Relaxed surfaces of Ca6GeO8 (Fm-3m)

Miller indices refer to the conventional cell with roughly a = 9.5 Å. A slab's termination, or an adsorbate's site, needn't be the most stable one. Unless it was free, the lattice is the bulk crystal's, which may come from another functional.

A (100) slab (12 Ca, 2 Ge and 16 O atoms), relaxed in r2SCAN with the first 15 atoms held:
30
Lattice="6.6466 0 0 0 6.6466 0 0 0 22.4536" pbc="T T F"
Ca 3.323 0 8.785
O 1.933 1.933 8.785
O 4.714 1.933 8.785
Ca 0 3.323 8.785
Ge 3.323 3.323 8.785
O 1.933 4.714 8.785
O 4.714 4.714 8.785
O 3.323 3.323 10.751
O 3.323 0 11.135
Ca 1.662 1.662 11.135
Ca 4.985 1.662 11.135
O 0 3.323 11.135
Ca 1.662 4.985 11.135
Ca 4.985 4.985 11.135
O 0 0 11.519
O 0.001 0 6.301
O 3.325 0 6.469
Ca 1.63 1.628 6.498
Ca 5.019 1.629 6.499
O 0.002 3.323 6.469
Ca 1.63 5.019 6.498
Ca 5.019 5.018 6.499
O 3.324 3.323 6.787
Ge 0.002 0.001 13.319
O 1.339 1.34 13.516
O 5.308 1.342 13.507
O 1.341 5.308 13.507
O 5.311 5.311 13.517
Ca 3.325 0.002 13.646
Ca 0.002 3.324 13.644

A (100) slab with H2O added as an adsorbate (12 Ca, 2 Ge, 2 H and 17 O atoms), relaxed in r2SCAN with the first 8 atoms held:
33
Lattice="6.6466 0 0 0 6.6466 0 0 0 22.4536" pbc="T T F"
O 0.001 0 6.304
O 3.325 0 6.473
Ca 1.63 1.628 6.502
Ca 5.019 1.629 6.502
O 0.002 3.323 6.473
Ca 1.63 5.019 6.502
Ca 5.019 5.018 6.502
O 3.324 3.323 6.79
Ca 3.328 0.005 8.805
O 1.944 1.943 8.788
O 4.7 1.947 8.789
Ca -0.001 3.318 8.801
Ge 3.324 3.324 8.77
O 1.947 4.702 8.778
O 4.704 4.705 8.785
O 3.32 3.329 10.755
Ca 4.968 1.693 11.143
Ca 1.671 4.973 11.105
Ca 4.969 4.963 11.143
O 3.321 0.004 11.204
Ca 1.676 1.694 11.155
O 0 3.329 11.187
O 6.64 0.014 11.303
Ge 0.011 6.633 13.161
O 5.288 1.303 13.447
O 1.349 5.314 13.4
O 5.337 5.329 13.431
O 1.306 1.313 13.452
Ca 3.301 6.607 13.594
Ca 0.05 3.395 13.683
H 5.449 1.812 14.898
O 5.683 2.434 15.683
H 6.25 1.933 16.273

A (100) slab with H2O added as an adsorbate (12 Ca, 2 Ge, 2 H and 17 O atoms), relaxed in r2SCAN with the first 8 atoms held:
33
Lattice="6.6466 0 0 0 6.6466 0 0 0 22.4536" pbc="T T F"
Ca 3.325 0.002 6.304
Ca 0.002 3.324 6.306
O 1.339 1.34 6.435
O 5.308 1.342 6.443
O 1.341 5.308 6.443
O 5.311 5.311 6.433
Ge 0.002 0.001 6.631
O 0 0 8.432
O 3.323 0 8.676
Ca 1.678 1.677 8.715
Ca 4.975 1.673 8.729
O 0.002 3.326 8.672
Ca 1.675 4.975 8.725
Ca 4.97 4.971 8.713
O 3.324 3.326 9.11
O 1.939 1.936 11.074
O 4.693 1.952 11.082
Ca 0.008 3.341 11.059
Ge 3.324 3.326 11.081
O 1.956 4.692 11.095
O 4.711 4.711 11.082
Ca 3.314 6.634 11.066
O 3.327 3.318 13.113
Ca 1.635 1.632 13.338
O 6.642 3.313 13.327
O 3.326 0 13.355
Ca 4.991 1.656 13.374
Ca 5.017 5.002 13.368
Ca 1.684 4.954 13.482
O 6.615 0.038 13.669
H 0.337 6.183 14.948
O 0.766 5.532 15.699
H 1.028 6.07 16.447

A (100) slab with H2O added as an adsorbate (12 Ca, 2 Ge, 2 H and 17 O atoms), relaxed in r2SCAN with the first 8 atoms held:
33
Lattice="6.6466 0 0 0 6.6466 0 0 0 22.4536" pbc="T T F"
Ca 3.325 0.002 6.304
Ca 0.002 3.324 6.306
O 1.339 1.34 6.435
O 5.308 1.342 6.443
O 1.341 5.308 6.443
O 5.311 5.311 6.433
Ge 0.002 0.001 6.631
O 0 0 8.432
O 3.324 0.003 8.673
Ca 1.676 1.675 8.716
Ca 4.976 1.672 8.725
O 0.001 3.318 8.68
Ca 1.671 4.974 8.727
Ca 4.974 4.97 8.716
O 3.324 3.318 9.09
Ge 3.324 3.33 11.044
Ca 3.326 0.021 11.069
O 1.956 1.959 11.1
O 4.685 1.968 11.104
Ca 0.002 3.288 11.085
O 1.953 4.695 11.066
O 4.702 4.701 11.06
O 3.321 3.397 13.127
Ca 1.616 5.044 13.346
Ca 5.036 5.044 13.328
O 3.326 6.629 13.329
O 0.002 3.331 13.377
Ca 1.635 1.619 13.451
Ca 5.017 1.622 13.473
O 0 0.019 13.564
H 3.326 2.996 14.471
O 3.332 2.391 15.353
H 3.332 2.937 16.142

A (100) slab with H2O added as an adsorbate (12 Ca, 2 Ge, 2 H and 17 O atoms), relaxed in r2SCAN with the first 8 atoms held:
33
Lattice="6.6466 0 0 0 6.6466 0 0 0 22.4536" pbc="T T F"
Ca 3.325 0.002 6.304
Ca 0.002 3.324 6.306
O 1.339 1.34 6.435
O 5.308 1.342 6.443
O 1.341 5.308 6.443
O 5.311 5.311 6.433
Ge 0.002 0.001 6.631
O 0 0 8.432
O 3.314 0.001 8.677
Ca 1.675 1.676 8.72
Ca 4.971 1.671 8.728
O 0.005 3.324 8.686
Ca 1.675 4.973 8.723
Ca 4.97 4.977 8.726
O 3.319 3.324 9.117
Ca 0.03 3.324 11.037
Ca 3.261 0.001 11.052
O 1.939 1.946 11.105
O 4.728 1.926 11.059
Ge 3.329 3.324 11.095
O 1.94 4.701 11.107
O 4.729 4.723 11.057
O 3.388 3.324 13.006
Ca 5.005 1.574 13.313
Ca 5.005 5.074 13.313
O 3.346 0.001 13.38
O 6.541 3.324 13.375
Ca 1.726 1.631 13.52
Ca 1.726 5.017 13.521
O 0.037 0.001 13.577
H 0.315 3.324 14.305
O 1.511 3.324 15.247
H 1.347 3.322 16.19

A (100) slab (12 Ca, 2 Ge and 16 O atoms), relaxed in r2SCAN with the first 8 atoms held:
30
Lattice="6.6466 0 0 0 6.6466 0 0 0 22.4536" pbc="T T F"
Ca 3.325 0.002 6.304
Ca 0.002 3.324 6.306
O 1.339 1.34 6.435
O 5.308 1.342 6.443
O 1.341 5.308 6.443
O 5.311 5.311 6.433
Ge 0.002 0.001 6.631
O 0 0 8.432
O 3.324 0.001 8.678
Ca 1.676 1.676 8.721
Ca 4.973 1.676 8.723
O 0.001 3.324 8.679
Ca 1.676 4.973 8.723
Ca 4.972 4.972 8.72
O 3.324 3.324 9.11
Ca 3.325 0.001 11.062
O 1.944 1.945 11.078
O 4.704 1.945 11.079
Ca 0.001 3.325 11.062
Ge 3.324 3.324 11.089
O 1.944 4.704 11.079
O 4.704 4.704 11.077
O 3.324 3.325 13.091
O 3.325 0.001 13.375
Ca 1.63 1.63 13.36
Ca 5.019 1.63 13.361
O 0.001 3.325 13.375
Ca 1.63 5.019 13.361
Ca 5.019 5.019 13.36
O 0.001 0.001 13.559

A (100) slab with NH3 added as an adsorbate (12 Ca, 2 Ge, 3 H, 1 N and 16 O atoms), relaxed in r2SCAN with the first 8 atoms held:
34
Lattice="6.6466 0 0 0 6.6466 0 0 0 22.4536" pbc="T T F"
O 0.001 0 6.304
O 3.325 0 6.473
Ca 1.63 1.628 6.502
Ca 5.019 1.629 6.502
O 0.002 3.323 6.473
Ca 1.63 5.019 6.502
Ca 5.019 5.018 6.502
O 3.324 3.323 6.79
Ca 3.328 0.004 8.804
O 1.943 1.942 8.787
O 4.7 1.948 8.788
Ge 3.324 3.324 8.77
Ca 6.645 3.32 8.799
O 1.947 4.702 8.779
O 4.705 4.705 8.786
O 3.32 3.328 10.756
Ca 1.674 1.692 11.149
Ca 4.97 1.691 11.144
Ca 1.668 4.972 11.112
Ca 4.969 4.962 11.144
O 3.321 0.003 11.199
O 0 3.327 11.183
O 6.64 0.009 11.308
Ge 0 6.643 13.17
O 5.299 1.312 13.445
O 1.339 5.321 13.41
O 5.323 5.323 13.442
O 1.319 1.319 13.452
Ca 3.309 6.625 13.567
Ca 0.041 3.366 13.666
H 5.516 1.866 15.315
N 5.917 2.561 15.962
H 5.161 3.005 16.468
H 6.491 2.069 16.635

A (100) slab with NH3 added as an adsorbate (12 Ca, 2 Ge, 3 H, 1 N and 16 O atoms), relaxed in r2SCAN with the first 8 atoms held:
34
Lattice="6.6466 0 0 0 6.6466 0 0 0 22.4536" pbc="T T F"
O 0.001 0 6.304
O 3.325 0 6.473
Ca 1.63 1.628 6.502
Ca 5.019 1.629 6.502
O 0.002 3.323 6.473
Ca 1.63 5.019 6.502
Ca 5.019 5.018 6.502
O 3.324 3.323 6.79
Ca 3.328 0.004 8.803
O 1.945 1.944 8.786
O 4.702 1.945 8.789
Ca -0.001 3.32 8.799
Ge 3.324 3.324 8.77
O 1.946 4.704 8.781
O 4.703 4.703 8.784
O 3.321 3.327 10.757
Ca 1.673 1.689 11.14
Ca 1.672 4.969 11.12
Ca 4.972 4.964 11.134
O 3.322 0.003 11.198
Ca 4.969 1.693 11.152
O 0.001 3.327 11.184
O 6.641 0.009 11.308
Ge 0.001 6.643 13.169
O 1.32 1.318 13.442
O 1.34 5.32 13.42
O 5.324 5.322 13.429
O 5.301 1.311 13.46
Ca 3.311 6.623 13.567
Ca 0.039 3.368 13.664
H 5.571 1.847 15.334
N 6.011 2.521 15.976
H 0.012 2.012 16.562
H 5.296 2.916 16.573

A (100) slab with NH3 added as an adsorbate (12 Ca, 2 Ge, 3 H, 1 N and 16 O atoms), relaxed in r2SCAN with the first 8 atoms held:
34
Lattice="6.6466 0 0 0 6.6466 0 0 0 22.4536" pbc="T T F"
Ca 3.325 0.002 6.304
Ca 0.002 3.324 6.306
O 1.339 1.34 6.435
O 5.308 1.342 6.443
O 1.341 5.308 6.443
O 5.311 5.311 6.433
Ge 0.002 0.001 6.631
O 0 0 8.432
O 3.323 0 8.676
Ca 1.676 1.677 8.719
Ca 4.974 1.674 8.726
O 0.002 3.325 8.677
Ca 1.675 4.973 8.722
Ca 4.971 4.972 8.718
O 3.324 3.324 9.111
O 1.937 1.937 11.077
O 4.702 1.947 11.078
Ca 0.008 3.337 11.064
Ge 3.323 3.325 11.086
O 1.952 4.697 11.089
O 4.712 4.712 11.077
Ca 3.312 6.641 11.064
O 3.332 3.317 13.089
Ca 1.631 1.63 13.348
Ca 5.018 5.018 13.347
O 3.329 0.009 13.366
Ca 5.009 1.64 13.362
O 6.639 3.32 13.366
Ca 1.667 4.982 13.451
O 6.636 0.012 13.681
H 0.593 6.046 15.418
N 1.21 5.426 15.977
H 0.627 4.845 16.567
H 1.775 6.004 16.587

A (100) slab (12 Ca, 2 Ge and 16 O atoms), relaxed in r2SCAN with the first 8 atoms held:
30
Lattice="6.6466 0 0 0 6.6466 0 0 0 22.4536" pbc="T T F"
O 0.001 0 6.304
O 3.325 0 6.473
Ca 1.63 1.628 6.502
Ca 5.019 1.629 6.502
O 0.002 3.323 6.473
Ca 1.63 5.019 6.502
Ca 5.019 5.018 6.502
O 3.324 3.323 6.79
Ca 3.325 0 8.801
O 1.945 1.944 8.784
O 4.704 1.944 8.783
Ca 0.002 3.323 8.801
Ge 3.325 3.323 8.77
O 1.945 4.703 8.784
O 4.704 4.703 8.784
O 3.325 3.323 10.752
Ca 1.68 1.678 11.136
Ca 4.97 1.678 11.137
Ca 1.68 4.969 11.136
Ca 4.97 4.968 11.136
O 3.325 0 11.197
O 0.002 3.323 11.196
O 0.002 0 11.307
Ge 0.001 0 13.175
O 1.33 1.327 13.432
O 5.32 1.328 13.432
O 1.33 5.317 13.43
O 5.32 5.318 13.432
Ca 0.003 3.323 13.596
Ca 3.325 6.645 13.596
